Relaxed point defects in Sc12Ta8Ti12C31 (Pm-3m)

Each is one defect in a periodic cell, named by the atoms that it adds and removes. Nearby atoms may have rearranged, and its site needn't be the most stable one. Unless it was free, the lattice is the bulk crystal's, which may come from another functional.

One interstitial H atom (C31HSc12Ta8Ti12), relaxed in r2SCAN with the lattice free:
64
Lattice="8.9306 0 0 0 8.9306 0 8.9306 8.9306 8.9306" pbc="T T T"
Ta 2.216 2.214 2.211
C 4.453 2.161 2.157
Ta 6.691 2.214 2.211
C 2.162 4.452 2.157
Sc 4.453 4.452 2.204
C 6.744 4.452 2.157
Ti 8.918 4.452 2.22
Ta 2.216 6.689 2.211
C 4.453 6.743 2.157
Ta 6.691 6.689 2.211
Ti 4.453 8.917 2.22
C 8.918 2.255 2.251
C 8.918 6.649 2.251
C 2.256 8.917 2.251
C 6.65 8.917 2.251
Sc 8.918 8.917 2.304
C 4.453 4.452 4.448
Sc 6.697 4.452 4.448
C 8.918 4.452 4.448
Sc 11.14 4.452 4.448
Sc 4.453 6.696 4.448
C 6.744 6.743 4.448
Ti 8.918 6.68 4.448
C 11.093 6.743 4.448
C 4.453 8.917 4.448
Ti 6.682 8.917 4.448
C 8.918 8.917 4.448
Ti 11.155 8.917 4.448
Sc 4.453 11.138 4.448
C 6.744 11.091 4.448
C 11.093 11.091 4.448
Ti 8.918 11.154 4.448
C 8.918 6.649 6.646
C 6.65 8.917 6.646
Sc 8.918 8.917 6.592
C 11.187 8.917 6.646
C 8.918 11.185 6.646
Ta 6.691 6.689 6.686
Ta 11.146 6.689 6.686
C 13.384 6.743 6.74
Ti 13.384 8.917 6.677
Ta 6.691 11.145 6.686
Ta 11.146 11.145 6.686
C 13.384 11.091 6.74
C 6.744 13.382 6.74
Ti 8.918 13.382 6.677
C 11.093 13.382 6.74
Sc 13.384 13.382 6.692
H 8.918 8.917 8.914
Sc 11.24 8.917 8.914
C 13.384 8.917 8.914
Sc 15.528 8.917 8.914
Sc 8.918 11.238 8.914
C 11.187 11.185 8.914
Ti 13.384 11.154 8.914
C 15.581 11.185 8.914
C 8.918 13.382 8.914
Ti 11.155 13.382 8.914
C 13.384 13.382 8.914
Ti 15.612 13.382 8.914
Sc 8.918 15.526 8.914
C 11.187 15.58 8.914
Ti 13.384 15.611 8.914
C 15.581 15.58 8.914
